Relaxed crystal structures

Hf4CuGe4 (C2/m), relaxed in r2SCAN:
{"group": "C2/m", "cell": {"a": 9.851, "b": 3.803, "c": 8.926, "beta": 110.64}, "sites": [["Hf", "4i", 0.1023, 0, 0.3797], ["Hf", "4i", 0.2477, 0, 0.8455], ["Cu", "2a", 0, 0, 0], ["Ge", "4i", 0.3738, 0, 0.388], ["Ge", "4i", 0.4625, 0, 0.1498]]}

Hf4CuGe4 (Pnma), relaxed in r2SCAN:
{"group": "Pnma", "cell": {"a": 6.548, "b": 13.932, "c": 6.948}, "sites": [["Cu", "4c", 0.331, 0.25, -0.0189], ["Hf", "8d", 0.1534, 0.1301, 0.3257], ["Hf", "8d", -0.0059, 0.0884, 0.8176], ["Ge", "4c", 0.9726, 0.25, 0.0805], ["Ge", "4c", 0.1796, 0.25, 0.657], ["Ge", "8d", 0.1877, 0.9694, 0.5397]]}

Hf2Bi (C2/m), relaxed in r2SCAN:
{"group": "C2/m", "cell": {"a": 10.91, "b": 3.846, "c": 7.365, "beta": 114.24}, "sites": [["Hf", "4i", 0.0191, 0, 0.2752], ["Hf", "4i", 0.3495, 0, 0.9485], ["Bi", "4i", 0.3294, 0, 0.3648]]}

Hf2Bi (I4/mmm), relaxed in r2SCAN:
{"group": "I4/mmm", "cell": {"a": 4.314, "c": 15.197}, "sites": [["Hf", "4c", 0, 0.5, 0], ["Hf", "4e", 0, 0, 0.3438], ["Bi", "4e", 0, 0, 0.1472]]}

Hf3GaC (Pm-3m), relaxed in r2SCAN:
{"group": "Pm-3m", "cell": {"a": 4.429}, "sites": [["Ga", "1a", 0, 0, 0], ["C", "1b", 0.5, 0.5, 0.5], ["Hf", "3c", 0, 0.5, 0.5]]}
